Relaxed point defects in In4Se5S (C2/m)

Each is one defect in a periodic cell, named by the atoms that it adds and removes. Nearby atoms may have rearranged, and its site needn't be the most stable one. Unless it was free, the lattice is the bulk crystal's, which may come from another functional.

One S vacancy (In20S4Se25, charge +2), relaxed in r2SCAN+rVV10:
49
Lattice="8.461 -5.8679 0.0106 2.2542 7.8239 -7.5862 6.2068 5.8679 7.5968" pbc="T T T"
Se 7.706 3.879 -6.317
In 10.307 3.919 -6.009
In 6.808 1.91 -4.801
Se 12.518 3.862 -4.741
Se 4.037 5.946 -4.704
In 7.007 5.894 -4.648
S 9.572 6.017 -3.66
Se 6.77 0.057 -2.851
In 3.713 3.875 -2.864
In 12.209 5.885 -2.889
Se 6.593 3.921 -2.825
In 3.971 7.837 -2.707
Se 6.599 7.795 -2.741
In 0.675 1.936 -1.897
In 9.259 7.831 -1.76
In 8.882 4.11 -1.576
In 9.062 0.005 -1.473
Se 11.469 3.875 -1.165
Se 11.598 -0.024 -1.106
Se 3.166 1.945 -1.074
Se 11.803 7.851 -1.111
Se 7.953 -1.969 -0.176
Se 8.097 9.715 -0.228
Se 8.076 2.001 -0.048
Se 8.949 5.955 0.273
Se 5.382 3.934 1.119
Se 5.232 7.788 1.063
Se 5.243 0.01 1.165
Se 13.88 5.843 1.159
In 8.011 11.592 1.59
In 7.733 7.813 1.821
In 7.78 -0.017 1.912
In 7.895 3.933 1.931
Se 10.285 -0.016 2.737
In 4.656 5.855 2.828
Se 10.358 7.864 2.823
In 4.751 1.97 2.893
Se 10.405 3.906 2.865
In 13.236 3.882 2.881
S 7.388 9.604 3.74
S 7.334 1.97 3.835
S 7.391 5.84 3.821
Se 12.816 1.934 4.742
In 10.052 1.968 4.73
Se 4.289 3.897 4.715
In 10.002 5.867 4.764
In 6.889 3.893 5.721
Se 9.391 3.907 6.519
Se 14.306 -0.04 7.388

One Se vacancy (In20S5Se24, charge +2), relaxed in r2SCAN+rVV10:
49
Lattice="8.461 -5.8679 0.0106 2.2542 7.8239 -7.5862 6.2068 5.8679 7.5968" pbc="T T T"
Se 7.654 3.813 -6.515
In 10.205 3.843 -5.78
In 6.92 1.899 -4.767
In 7.016 5.619 -4.774
Se 4.179 5.876 -4.783
Se 12.661 3.896 -4.748
S 9.581 1.967 -3.793
S 1.169 3.912 -3.75
S 9.551 5.943 -3.685
In 11.995 1.949 -2.917
In 3.748 3.916 -2.872
In 12.256 5.872 -2.889
Se 6.596 0.02 -2.825
Se 6.563 3.925 -2.819
In 0.67 1.935 -1.783
In 9.091 3.946 -1.774
In 9.097 -0.024 -1.687
In 9.443 7.842 -1.617
Se 11.659 0.018 -1.099
Se 3.196 1.973 -1.1
Se 11.629 3.909 -1.118
Se 11.941 7.81 -1.071
Se 8.071 5.982 -0.276
Se 8.125 9.705 -0.206
Se 8.072 -1.95 -0.056
Se 8.047 1.948 -0.101
Se 16.654 7.772 -0.12
Se 5.395 4.025 1.083
Se 13.816 5.802 1.142
Se 5.307 7.819 1.157
Se 5.152 0.005 1.495
In 7.953 4.023 1.727
In 7.843 7.836 1.846
In 7.888 11.702 1.844
In 7.84 -0.004 1.878
Se 10.343 0.006 2.765
In 4.808 2.204 2.836
Se 10.334 3.933 2.768
Se 10.324 7.834 2.775
In 13.215 3.897 2.922
In 4.739 5.899 2.932
S 7.365 5.848 3.838
S 7.297 1.822 3.956
In 10.031 1.954 4.685
In 9.994 5.885 4.724
Se 12.81 1.964 4.805
Se 4.343 3.865 4.801
In 6.944 3.873 5.835
Se 9.481 3.891 6.461

One In vacancy (In19S5Se25, charge -3), loosely relaxed in r2SCAN+rVV10:
49
Lattice="8.461 -5.8679 0.0106 2.2542 7.8239 -7.5862 6.2068 5.8679 7.5968" pbc="T T T"
Se 7.586 3.851 -6.43
In 10.102 3.967 -5.672
Se 12.611 3.891 -4.909
Se 4.108 5.905 -4.844
In 7.062 5.944 -4.727
In 6.991 1.977 -4.607
S 9.599 1.933 -3.767
S 9.562 5.691 -3.608
In 3.794 3.883 -2.966
In 12.249 5.891 -3.041
In 12.22 1.964 -2.933
Se 6.648 -0.006 -2.756
Se 6.507 4.034 -2.849
Se 6.577 7.857 -2.716
In 9.107 -3.848 -1.723
In 9.19 3.945 -1.72
In 9.072 7.822 -1.73
In 9.087 0.044 -1.337
Se 3.21 1.958 -1.155
Se 11.783 3.92 -1.183
Se 3.215 5.84 -1.163
Se 11.654 7.793 -1.218
Se 8.104 2.141 -0.162
Se 8.09 -2.041 -0.118
Se 16.719 7.781 -0.11
Se 8.304 5.886 -0.002
Se 8.711 9.775 0.144
Se 5.287 7.831 1.135
Se 5.358 0.004 1.197
Se 5.303 3.949 1.169
Se 13.76 5.851 1.197
In 7.824 3.897 1.948
In 16.279 5.907 1.886
In 7.794 7.795 1.914
Se 10.221 -0.013 2.61
Se 10.385 3.911 2.681
Se 10.378 7.76 2.743
In 12.871 -0.018 2.836
In 4.816 1.885 2.88
In 13.213 3.885 2.959
S 7.4 5.866 3.825
S 7.374 9.692 3.78
S 7.34 2.109 3.942
In 9.973 1.905 4.544
In 9.981 5.852 4.662
Se 12.786 1.887 4.772
Se 4.311 3.845 4.761
In 6.892 3.883 5.81
Se 9.504 3.879 6.38

One interstitial S atom (In20S6Se25, charge -2), relaxed in r2SCAN+rVV10:
51
Lattice="8.461 -5.8679 0.0106 2.2542 7.8239 -7.5862 6.2068 5.8679 7.5968" pbc="T T T"
Se 7.451 4.011 -6.453
In 9.987 3.931 -5.747
Se 12.531 3.744 -4.855
Se 4.154 5.756 -4.941
In 6.86 1.987 -4.717
In 6.918 5.949 -4.654
S 9.525 1.894 -3.814
S 9.536 5.85 -3.747
In 3.762 3.817 -3.051
In 12.188 1.875 -2.984
In 12.16 5.796 -2.914
Se 6.563 3.937 -2.83
Se 6.556 0.119 -2.665
Se 6.516 7.761 -2.602
In 9.111 -0.057 -1.811
In 9.048 3.902 -1.804
In 0.682 1.932 -1.746
In 9.145 7.802 -1.72
Se 3.267 5.768 -1.289
Se 3.238 1.923 -1.174
Se 11.621 3.826 -1.18
Se 11.69 7.806 -1.052
Se 8.163 9.752 -0.075
Se 16.7 7.837 -0.008
Se 8.867 1.928 0.08
Se 8.872 5.864 0.114
Se 8.707 -1.954 0.151
Se 5.885 4.201 0.301
Se 5.195 0.172 1.246
Se 13.656 5.876 1.191
Se 13.501 1.88 1.278
S 4.191 3.954 1.618
In 7.735 0.091 1.718
In 16.256 5.857 1.824
In 7.658 7.754 1.754
In 7.908 3.903 1.922
Se 10.31 7.709 2.717
Se 10.142 0.04 2.88
Se 10.377 3.806 2.894
In 13.139 3.961 2.991
In 13 0.092 3.226
In 4.58 1.974 3.253
S 7.181 2.083 3.772
S 15.76 3.869 3.803
S 7.207 5.812 3.811
In 10.032 5.817 4.72
In 10.014 1.929 4.865
Se 12.763 2.127 5.021
Se 12.587 -1.875 5.094
In 6.834 3.926 5.823
Se 9.382 3.918 6.53

One interstitial In atom (In21S5Se25, charge +3), loosely relaxed in r2SCAN+rVV10:
51
Lattice="8.461 -5.8679 0.0106 2.2542 7.8239 -7.5862 6.2068 5.8679 7.5968" pbc="T T T"
Se 7.332 3.892 -6.471
In 9.841 3.88 -5.763
Se 12.638 3.975 -4.868
In 6.838 1.919 -4.734
Se 4.096 5.917 -4.718
In 6.895 5.842 -4.648
S 9.566 5.775 -3.883
S 9.559 1.924 -3.838
In 12.14 1.954 -2.927
In 3.727 3.926 -2.908
In 12.129 5.838 -2.95
Se 6.506 0.008 -2.792
Se 6.551 3.861 -2.742
Se 6.554 7.727 -2.62
In 8.97 0.081 -1.898
In 9.001 3.98 -1.789
In 8.988 7.936 -1.702
Se 11.612 3.85 -1.224
Se 11.578 7.802 -1.222
Se 11.509 -0.058 -1.107
Se 3.081 2.04 -1.112
Se 8.294 -1.937 -0.012
Se 8.739 1.929 0.137
Se 0.315 0.091 0.216
Se 8.856 5.846 0.205
Se 8.898 9.836 0.248
In 10.851 -1.977 0.76
Se 13.656 5.828 1.104
Se 5.167 0.045 1.232
Se 5.238 7.773 1.167
Se 5.204 3.895 1.255
In 7.814 3.892 1.787
In 16.167 5.926 1.783
In 7.753 7.871 1.781
In 7.693 0.105 1.871
Se 10.363 -0.143 2.677
Se 10.326 3.727 2.84
In 13.146 3.892 2.919
Se 10.246 7.772 2.896
In 4.722 5.876 3.043
In 4.704 1.906 3.119
S 7.338 1.971 3.824
S 15.724 3.916 3.832
S 7.302 5.857 3.839
In 9.946 5.741 4.601
Se 12.717 1.945 4.884
In 9.906 2.073 4.896
Se 4.285 3.889 4.959
In 6.764 7.789 5.691
In 6.747 4.005 5.862
Se 9.314 4.068 6.534

One interstitial In atom (In21S5Se25, charge +1), relaxed in r2SCAN+rVV10:
51
Lattice="8.461 -5.8679 0.0106 2.2542 7.8239 -7.5862 6.2068 5.8679 7.5968" pbc="T T T"
Se 2.52 7.877 -7.399
Se 7.365 3.973 -6.392
In 9.883 3.871 -5.73
Se 12.609 3.936 -4.852
Se 4.112 5.821 -4.755
In 6.831 1.983 -4.701
In 6.894 5.937 -4.53
S 9.574 1.96 -3.785
S 9.585 5.856 -3.796
In 12.236 1.924 -2.922
In 3.748 3.887 -2.927
In 12.182 5.81 -2.896
Se 6.475 0.062 -2.792
Se 6.562 3.967 -2.712
Se 6.496 7.882 -2.531
In 9 0.035 -1.903
In 9.144 7.802 -1.789
In 9.061 3.859 -1.737
Se 3.168 1.97 -1.163
Se 11.623 3.831 -1.157
Se 11.778 7.784 -1.173
Se 11.52 -0.037 -1.107
Se 8.077 1.91 -0.092
Se 8.335 -1.958 -0.018
Se 8.729 5.858 0.114
Se 8.801 9.793 0.142
In 10.912 -1.996 0.769
Se 13.693 5.891 1.13
Se 13.625 1.957 1.188
Se 5.183 0.052 1.313
Se 5.104 3.924 1.294
In 7.707 7.829 1.675
In 7.831 3.872 1.802
In 16.219 5.863 1.809
In 7.749 0.064 1.896
Se 10.345 -0.089 2.71
Se 10.38 3.64 2.746
Se 10.23 7.767 2.806
In 13.122 3.968 2.924
In 13.139 0.086 3.063
In 4.704 1.95 3.177
S 15.728 3.936 3.821
S 7.285 5.866 3.818
S 7.317 1.938 3.866
In 9.948 5.704 4.503
In 9.979 2.02 4.862
Se 12.757 2.046 4.921
Se 4.284 3.992 4.957
In 6.824 7.723 5.694
In 6.772 3.929 5.845
Se 9.34 4.04 6.482

S in place of one In atom (In19S6Se25, charge +1), loosely relaxed in r2SCAN+rVV10:
50
Lattice="8.461 -5.8679 0.0106 2.2542 7.8239 -7.5862 6.2068 5.8679 7.5968" pbc="T T T"
Se 7.477 3.943 -6.33
In 10.132 4.016 -5.91
Se 12.605 3.935 -4.838
In 6.945 1.945 -4.721
Se 4.208 5.922 -4.74
In 6.997 5.815 -4.479
S 9.589 1.918 -3.766
S 1.191 3.914 -3.794
S 9.624 5.858 -3.81
In 12.286 5.92 -2.983
Se 6.569 0.073 -2.868
In 12.181 1.942 -2.883
In 3.75 3.936 -2.829
Se 6.608 7.842 -2.685
Se 6.611 3.859 -2.584
In 9.204 4.069 -2.056
In 9.138 -0.053 -1.99
In 9.144 7.839 -1.819
Se 11.651 3.881 -1.166
Se 11.69 7.792 -1.153
Se 11.563 -0.014 -1.043
Se 3.178 1.986 -1.044
Se 7.594 -1.889 -0.343
Se 7.897 1.752 -0.091
Se 16.678 7.849 -0.06
Se 8.849 5.793 0.132
Se 8.906 9.754 0.197
Se 13.809 5.819 1.128
Se 5.207 0.022 1.193
Se 5.312 3.924 1.246
Se 5.296 7.765 1.246
S 7.453 0.018 1.26
In 7.859 7.743 1.733
In 7.881 3.809 1.789
In 7.894 11.725 1.764
Se 10.454 0.029 2.744
Se 10.368 3.835 2.788
In 13.193 3.926 2.905
Se 10.33 7.835 2.891
In 4.615 5.822 2.993
In 4.761 2.045 3.073
S 7.348 5.859 3.809
S 7.34 2.046 3.917
In 9.97 1.902 4.65
In 9.975 5.854 4.704
Se 4.373 3.938 4.976
Se 12.918 2.206 5.063
In 6.993 7.67 5.635
In 6.94 3.835 5.789
Se 9.476 3.932 6.466

Se in place of one In atom (In19S5Se26, charge +1), loosely relaxed in r2SCAN+rVV10:
50
Lattice="8.461 -5.8679 0.0106 2.2542 7.8239 -7.5862 6.2068 5.8679 7.5968" pbc="T T T"
Se 7.49 3.939 -6.321
In 10.126 3.944 -5.836
Se 12.61 3.926 -4.828
In 6.942 1.93 -4.707
Se 4.193 5.914 -4.724
In 6.981 5.822 -4.491
S 9.598 1.926 -3.784
S 1.183 3.908 -3.786
S 9.609 5.846 -3.777
In 12.276 5.909 -2.975
Se 6.579 0.017 -2.864
In 12.203 1.947 -2.866
In 3.74 3.928 -2.815
Se 6.607 7.839 -2.688
Se 6.61 3.84 -2.59
In 9.131 -0.035 -1.989
In 9.19 4.048 -1.991
In 9.137 7.85 -1.819
Se 11.659 3.885 -1.152
Se 11.693 7.806 -1.171
Se 11.554 -0.006 -1.045
Se 3.153 1.98 -1.039
Se 7.777 -1.865 -0.197
Se 7.914 1.837 -0.14
Se 16.64 7.85 -0.076
Se 8.864 5.828 0.134
Se 8.902 9.769 0.19
Se 13.801 5.828 1.123
Se 5.184 0.013 1.213
Se 5.299 3.951 1.228
Se 5.322 7.764 1.17
Se 7.601 0.007 1.394
In 7.86 7.774 1.741
In 7.861 3.871 1.771
In 7.886 11.728 1.769
Se 10.432 0.002 2.723
Se 10.346 3.84 2.777
In 13.179 3.897 2.857
Se 10.34 7.838 2.9
In 13.078 0 2.993
In 4.747 2.042 3.036
S 7.353 5.87 3.8
S 7.331 2.031 3.897
In 9.973 1.907 4.633
In 9.968 5.861 4.711
Se 12.886 2.108 4.923
Se 4.359 3.922 4.938
In 6.958 7.676 5.638
In 6.915 3.848 5.776
Se 9.451 3.931 6.452

In in place of one S atom (In21S4Se25, charge +3), relaxed in r2SCAN+rVV10:
50
Lattice="8.461 -5.8679 0.0106 2.2542 7.8239 -7.5862 6.2068 5.8679 7.5968" pbc="T T T"
Se 7.521 4.06 -6.472
In 10.154 3.778 -5.813
Se 12.581 3.714 -4.877
Se 4.09 5.933 -4.656
In 6.986 5.932 -4.604
In 8.353 1.998 -4.004
S 1.19 3.858 -3.75
S 9.564 6.001 -3.766
In 12.225 5.712 -3.114
Se 6.829 0.113 -2.772
Se 6.718 3.884 -2.775
In 3.748 3.965 -2.783
In 12.325 1.94 -2.722
Se 6.551 7.843 -2.717
In 0.688 1.951 -1.796
In 9.003 7.774 -1.749
In 9.088 -0.124 -1.407
In 8.909 4.027 -1.391
Se 11.668 7.785 -1.363
Se 11.541 3.935 -1.217
Se 3.208 1.97 -1.075
Se 11.645 -0.005 -0.994
Se 16.459 7.776 -0.178
Se 8.007 -2.052 -0.027
Se 8.922 9.743 0.181
Se 8.901 1.976 0.327
Se 8.958 5.989 0.303
Se 5.395 3.971 1.112
Se 13.807 5.649 1.077
Se 5.252 0.06 1.187
Se 5.331 7.837 1.153
In 12.241 7.777 1.16
In 7.941 11.71 1.681
In 7.777 -0.022 1.938
In 7.812 7.911 1.922
In 7.841 3.95 2
Se 10.352 -0.046 2.793
In 4.778 2.016 2.888
Se 10.439 4.01 2.856
In 4.724 5.868 2.899
In 13.233 3.87 3.023
Se 10.371 7.826 2.967
S 7.375 1.982 3.879
S 7.393 5.847 3.893
In 10.055 2.056 4.638
Se 12.824 1.918 4.825
Se 4.324 3.845 4.784
In 10.058 5.821 4.863
In 6.89 3.897 5.766
Se 9.419 3.879 6.551

In in place of one S atom (In21S4Se25, charge +5), loosely relaxed in r2SCAN+rVV10:
50
Lattice="8.461 -5.8679 0.0106 2.2542 7.8239 -7.5862 6.2068 5.8679 7.5968" pbc="T T T"
Se 7.697 4.248 -6.646
In 9.777 3.249 -5.189
In 6.948 5.971 -4.757
Se 4.004 6.154 -4.593
In 7.892 1.621 -3.793
S 9.505 6.052 -3.792
S 1.246 3.867 -3.584
In 12.195 5.816 -3.405
Se 6.699 3.846 -2.914
In 3.877 3.92 -2.856
Se 6.555 7.916 -2.88
In 4.028 7.625 -2.334
Se 6.872 -0.202 -2.224
In 0.769 1.807 -1.795
In 9.016 7.721 -1.787
In 8.948 3.985 -1.463
Se 11.602 4.023 -1.526
Se 11.653 7.715 -1.422
In 9.393 -0.297 -1.312
Se 3.328 1.908 -1.154
Se 3.462 5.638 -0.819
Se 16.397 7.736 -0.21
Se 8.044 5.964 -0.062
Se 9.045 1.978 0.24
Se 8.979 9.693 0.184
Se 8.548 -2.234 0.343
In 12.168 8.23 1.018
Se 5.281 0.107 1.076
Se 5.485 3.996 1.114
Se 13.816 2.128 1.274
Se 13.762 5.963 1.582
In 7.996 11.657 1.566
Se 9.918 -3.514 1.856
In 7.887 7.883 1.948
In 7.738 0.085 1.966
In 7.957 3.924 1.973
Se 10.353 0.157 2.719
In 4.88 2.062 2.822
Se 10.499 4.087 2.83
In 4.766 5.908 2.905
Se 10.426 7.804 2.889
In 13.305 3.837 3.264
S 7.354 2.026 3.856
S 7.391 5.858 3.867
In 10.077 2.072 4.649
Se 4.215 3.832 4.682
In 10.017 5.747 4.856
Se 12.821 1.857 4.954
In 6.805 3.903 5.767
Se 9.353 3.822 6.537

In in place of one Se atom (In21S5Se24, charge +1), loosely relaxed in r2SCAN+rVV10:
50
Lattice="8.461 -5.8679 0.0106 2.2542 7.8239 -7.5862 6.2068 5.8679 7.5968" pbc="T T T"
Se 7.481 4.131 -6.34
In 10.099 3.915 -5.668
Se 4.13 5.918 -4.875
Se 12.641 3.89 -4.822
In 6.908 2.015 -4.525
In 6.879 5.673 -4.32
S 9.552 1.998 -3.753
S 1.145 3.937 -3.791
S 9.545 5.791 -3.695
In 3.755 3.871 -3.036
In 12.227 1.964 -2.918
In 12.232 5.894 -2.922
Se 6.665 7.901 -2.935
Se 6.557 -0.027 -2.682
Se 6.46 3.847 -2.558
In 9.214 0.03 -1.77
In 0.737 1.888 -1.804
In 9.227 3.938 -1.681
In 9.158 7.861 -1.724
Se 3.296 1.903 -1.238
Se 3.287 5.843 -1.19
Se 11.785 3.938 -1.128
Se 11.694 7.855 -1.132
In 5.937 -1.316 -0.24
Se 8.199 1.984 -0.138
Se 8.131 5.892 -0.108
Se 8.63 -2.042 -0.029
Se 16.622 7.904 0.012
Se 8.621 9.798 0.106
Se 13.656 1.989 1.151
Se 5.214 3.841 1.208
Se 13.683 5.947 1.283
In 7.798 3.931 1.808
In 16.247 5.897 1.843
In 7.757 7.844 1.836
In 7.647 0.118 1.891
Se 10.4 7.797 2.606
Se 10.285 -0.047 2.709
Se 10.3 3.858 2.693
In 13.043 0.07 2.915
In 13.149 3.916 2.939
In 4.647 2.306 3.231
S 7.301 5.927 3.77
S 7.294 2.013 3.853
In 9.954 5.913 4.479
In 10.02 1.918 4.634
Se 12.765 2.057 4.863
Se 12.705 -1.701 5.022
In 6.885 3.963 5.872
Se 9.567 4.013 6.408

In in place of one Se atom (In21S5Se24, charge +3), loosely relaxed in r2SCAN+rVV10:
50
Lattice="8.461 -5.8679 0.0106 2.2542 7.8239 -7.5862 6.2068 5.8679 7.5968" pbc="T T T"
Se 7.638 3.827 -6.492
In 10.192 3.819 -5.831
Se 12.632 3.914 -4.862
Se 4.162 5.868 -4.85
In 6.982 5.672 -4.793
In 6.974 1.913 -4.748
S 9.627 1.975 -3.811
S 1.171 3.896 -3.806
S 9.537 6.014 -3.683
In 12.24 5.866 -2.993
In 12.176 1.967 -2.946
In 3.732 3.919 -2.902
Se 6.609 0.064 -2.808
Se 6.57 4.006 -2.821
In 0.68 1.932 -1.754
In 9.078 3.906 -1.829
In 9.086 0.007 -1.668
In 9.629 7.826 -1.672
In 6.24 7.752 -1.366
Se 11.585 3.962 -1.155
Se 12.095 7.832 -1.153
Se 11.607 -0.005 -1.117
Se 3.202 1.961 -1.113
Se 8.228 9.599 -0.251
Se 8.261 6.016 -0.194
Se 16.559 7.732 -0.2
Se 7.994 -1.967 -0.136
Se 8.016 1.979 -0.125
Se 5.378 4.029 1.07
Se 13.825 5.782 1.12
Se 5.306 7.816 1.196
Se 5.145 -0.009 1.393
In 7.822 -0.031 1.836
In 7.913 3.901 1.835
In 16.328 5.892 1.892
In 7.866 7.838 1.955
Se 10.352 0.021 2.668
Se 10.377 3.979 2.712
In 4.775 2.144 2.765
Se 10.377 7.844 2.77
In 13.207 3.984 2.946
In 4.712 5.797 2.946
S 7.335 1.901 3.847
S 7.361 5.833 3.793
In 10.067 1.989 4.593
Se 12.849 1.956 4.699
In 9.987 5.884 4.7
Se 4.334 3.751 4.775
In 6.941 3.887 5.771
Se 9.461 3.874 6.434

In in place of one Se atom (In21S5Se24, charge +5), relaxed in r2SCAN+rVV10:
50
Lattice="8.461 -5.8679 0.0106 2.2542 7.8239 -7.5862 6.2068 5.8679 7.5968" pbc="T T T"
Se 7.671 3.825 -6.465
In 1.683 5.755 -5.55
In 10.088 4.086 -5.535
Se 12.627 3.784 -4.807
Se 4.178 5.883 -4.747
In 6.964 1.953 -4.591
In 6.922 6.063 -4.475
S 9.609 1.977 -3.851
S 9.594 5.935 -3.787
In 12.146 5.8 -3.013
Se 6.654 -0.142 -2.835
In 12.16 1.918 -2.826
In 3.832 3.881 -2.777
Se 6.675 4.03 -2.789
Se 6.514 8.142 -2.793
In 0.781 2.043 -1.984
In 9.094 -0.065 -1.692
In 9.14 3.89 -1.704
In 8.862 7.929 -1.686
Se 11.616 7.79 -1.238
Se 11.629 -0.016 -1.067
Se 3.189 1.837 -1.067
Se 11.677 3.928 -1.134
In 14.205 7.913 -0.764
Se 7.954 1.923 -0.189
Se 8.856 5.947 0.139
Se 8.963 -2.087 0.189
Se 8.985 9.861 0.185
Se 5.345 -0.274 1.046
Se 13.915 5.95 1.141
Se 5.21 3.981 1.245
Se 5.307 7.836 1.21
In 7.918 -0.087 1.706
In 7.813 3.918 1.732
In 7.894 7.898 1.774
In 4.648 1.782 2.517
Se 10.344 3.898 2.711
Se 10.411 0.004 2.783
In 13.113 3.899 2.844
Se 10.41 7.848 2.904
In 4.754 5.908 3.039
S 7.268 1.92 3.745
S 7.35 5.865 3.811
S 7.354 9.747 3.784
In 9.814 1.968 4.528
In 10.016 5.841 4.682
Se 12.862 1.948 5.043
Se 4.364 4.102 5.159
In 6.95 3.76 5.537
Se 9.388 3.891 6.409

In in place of one Se atom (In21S5Se24, charge -1), relaxed in r2SCAN+rVV10:
50
Lattice="8.461 -5.8679 0.0106 2.2542 7.8239 -7.5862 6.2068 5.8679 7.5968" pbc="T T T"
Se 10.673 2.043 -7.479
Se 7.429 4.187 -6.276
In 10.057 3.933 -5.598
Se 12.667 3.94 -4.878
Se 4.216 5.872 -4.926
In 6.9 2.012 -4.517
In 6.858 5.753 -4.217
S 9.57 -1.921 -3.769
S 9.584 1.986 -3.743
S 9.542 5.805 -3.597
In 3.784 3.896 -3.055
In 3.828 7.836 -3.018
In 12.237 5.916 -2.939
Se 6.604 7.943 -2.786
Se 6.476 0.035 -2.609
Se 6.519 3.82 -2.522
In 9.241 0.06 -1.757
In 0.791 1.88 -1.815
In 9.279 7.881 -1.652
In 9.27 3.962 -1.632
Se 3.369 1.895 -1.289
Se 11.842 3.935 -1.163
Se 3.36 5.85 -1.228
Se 11.852 7.907 -1.133
In 6.026 -1.967 -0.745
Se 8.602 -2.014 0.005
Se 8.388 2.012 -0.05
Se 8.261 5.916 -0.032
Se 8.297 9.8 0.014
Se 13.576 1.982 1.245
Se 5.072 3.738 1.181
Se 13.615 5.986 1.288
In 7.489 0.099 1.833
In 7.707 3.94 1.827
In 16.226 5.898 1.857
In 7.719 7.861 1.869
Se 10.366 3.873 2.646
Se 10.401 7.884 2.564
Se 10.221 -0.021 2.676
In 12.935 -0.054 2.776
In 13.08 3.977 3.001
In 4.606 2.272 3.305
S 7.307 5.923 3.774
S 7.287 2.072 3.915
In 9.961 5.909 4.404
In 9.98 1.949 4.549
Se 12.728 2.045 4.939
Se 12.695 -1.603 4.994
In 6.856 3.975 5.889
Se 9.576 4.013 6.392

In in place of one Se atom (In21S5Se24, charge -3), relaxed in r2SCAN+rVV10:
50
Lattice="8.461 -5.8679 0.0106 2.2542 7.8239 -7.5862 6.2068 5.8679 7.5968" pbc="T T T"
Se 2.355 7.835 -7.508
Se 7.405 4.037 -6.282
In 10.035 3.943 -5.735
Se 12.761 3.892 -4.967
Se 4.225 5.857 -5.025
In 6.913 1.976 -4.472
In 6.884 5.706 -4.301
S 9.624 1.956 -3.766
S 1.148 3.874 -3.767
S 9.578 5.789 -3.675
In 3.831 3.913 -3.116
In 3.853 7.805 -3.103
In 12.309 5.871 -3.004
Se 6.601 7.843 -2.733
Se 6.493 0.016 -2.609
Se 6.528 3.85 -2.491
In 0.729 1.916 -1.787
In 9.248 -0.029 -1.749
In 9.286 3.903 -1.713
In 9.293 7.843 -1.712
Se 3.387 1.834 -1.293
Se 3.42 5.808 -1.282
Se 11.868 3.879 -1.239
Se 11.881 7.845 -1.201
Se 8.365 -2.012 -0.082
Se 8.406 1.987 -0.067
Se 8.458 5.882 0.019
Se 8.367 9.783 -0.016
In 4.324 -0.088 0.597
Se 13.583 1.966 1.224
Se 5.071 3.803 1.289
Se 13.574 5.94 1.284
In 7.682 0 1.791
In 7.702 3.904 1.806
In 16.167 5.864 1.82
In 7.706 7.849 1.813
Se 10.359 -0.103 2.591
Se 10.396 3.814 2.58
Se 10.415 7.88 2.594
In 13.077 0.034 3.016
In 13.095 3.938 3.059
In 4.641 2.231 3.391
S 7.349 5.878 3.785
S 7.314 2.039 3.898
In 10.053 5.837 4.356
In 10.088 1.844 4.456
Se 12.748 1.97 4.913
Se 12.724 -1.713 5.123
In 7.023 3.936 5.883
Se 9.682 3.912 6.297
